Relaxed point defects in Li3NbMo2Se4 (P-1)

Each is one defect in a periodic cell, named by the atoms that it adds and removes. Nearby atoms may have rearranged, and its site needn't be the most stable one. Unless it was free, the lattice is the bulk crystal's, which may come from another functional.

One Se vacancy (Li18Mo12Nb6Se23), relaxed in r2SCANh:
59
Lattice="-0.0141 -7.7082 7.0599 7.7251 8.21 -14.1739 6.1272 6.6508 7.0816" pbc="T T T"
Li 8.027 7.02 -9.367
Se 9.937 8.721 -9.123
Nb 11.222 11.13 -8.85
Li 9.935 7.356 -6.781
Li 6.829 5.222 -6.405
Li 13.007 12.538 -6.376
Se 5.399 3.108 -6.15
Se 12.073 10.237 -6.16
Se 9.01 1.978 -5.512
Se 8.54 9.035 -5.51
Li 6.768 1.248 -4.845
Mo 4.052 2.108 -4.073
Mo 10.734 9.249 -4.084
Mo 5.307 4.418 -3.812
Mo 12.012 11.59 -3.818
Mo 8.972 3.333 -3.257
Mo 10.279 5.56 -3.002
Se 6.307 2.291 -2.634
Li 7.589 6.155 -2.562
Se 12.977 9.419 -2.631
Se 9.341 8.136 -2.097
Se 2.728 1.027 -2.042
Nb 10.683 10.559 -1.763
Nb 4.007 3.418 -1.744
Se 5.817 -1.488 -1.53
Li 4.928 0.715 -0.906
Se 8.943 4.598 -0.909
Li 11.539 7.865 -0.915
Li 7.999 2.317 -0.677
Li 5.802 4.888 0.71
Li 2.228 -0.714 0.925
Se 4.851 2.592 0.915
Li 8.878 6.431 0.886
Nb 3.108 -3.426 1.775
Nb 9.785 3.709 1.767
Se 4.439 -1.08 2.066
Se 11.07 6.104 2.062
Li 6.209 0.794 2.172
Se 7.505 4.873 2.638
Se 0.827 -2.276 2.658
Mo 3.511 1.62 2.996
Mo 4.809 3.944 3.253
Mo 1.774 -4.453 3.845
Mo 8.462 2.684 3.818
Mo 3.069 -2.11 4.106
Mo 9.747 5.016 4.093
Se 5.789 1.787 4.402
Li 7.045 5.875 4.848
Se 5.306 -1.97 5.492
Li 4.553 0.294 5.979
Se 1.683 -3.105 6.209
Se 8.406 4.033 6.161
Li 0.867 -5.478 6.364
Li 7.5 1.715 6.358
Se 7.967 0.899 8.652
Nb 2.543 -3.894 8.888
Se 3.866 -1.554 9.145
Li 5.722 0.179 9.342
Se 4.797 -2.483 12.619
